Relaxed surfaces of SnLaBi (P4/nmm)

Miller indices refer to the conventional cell with roughly a = 4.6 Å, c = 9.3 Å. A slab's termination, or an adsorbate's site, needn't be the most stable one. Unless it was free, the lattice is the bulk crystal's, which may come from another functional.

A (001) slab (4 Bi, 4 La and 4 Sn atoms), relaxed in r2SCAN+rVV10:
12
Lattice="4.6009 0 0 0 4.6009 0 0 0 30.2608" pbc="T T F"
Bi 3.451 3.451 7.675
La 1.15 1.15 8.07
Sn 3.451 1.15 10.661
Sn 1.15 3.451 10.661
La 3.451 3.451 13.404
Bi 1.15 1.15 13.559
Bi 3.451 3.451 16.701
La 1.15 1.15 16.857
Sn 3.451 1.15 19.599
Sn 1.15 3.451 19.599
La 3.451 3.451 22.191
Bi 1.15 1.15 22.586

A (111) slab (10 Bi, 10 La and 10 Sn atoms), relaxed in r2SCAN+rVV10:
30
Lattice="6.5067 0 0 3.2533 9.4604 0 0 0 29.0578" pbc="T T F"
Bi 3.253 1.982 7.682
La 6.507 1.885 7.924
Bi 6.507 5.138 8.489
Sn 4.999 8.066 8.835
Sn 8.014 8.066 8.835
La 3.253 5.083 8.883
La 3.253 0.863 10.891
Bi 6.507 0.959 10.936
Sn 4.755 7.081 11.617
Sn 8.258 7.081 11.617
Bi 3.253 4.024 11.887
La 6.507 4.161 11.971
La 3.253 9.117 14.004
Bi 6.507 9.333 14.018
Sn 5.015 6.104 14.529
Sn 7.998 6.104 14.529
Bi 6.507 2.875 15.04
La 3.253 3.091 15.053
La 6.507 8.047 17.086
Bi 3.253 8.184 17.171
Sn 4.755 5.127 17.441
Sn 8.258 5.127 17.441
Bi 3.253 1.789 18.122
La 6.507 1.885 18.166
Sn 1.507 4.142 20.223
Sn 4.999 4.142 20.223
La 3.253 7.125 20.175
Bi 6.507 7.071 20.569
La 3.253 0.862 21.134
Bi 6.507 0.766 21.376
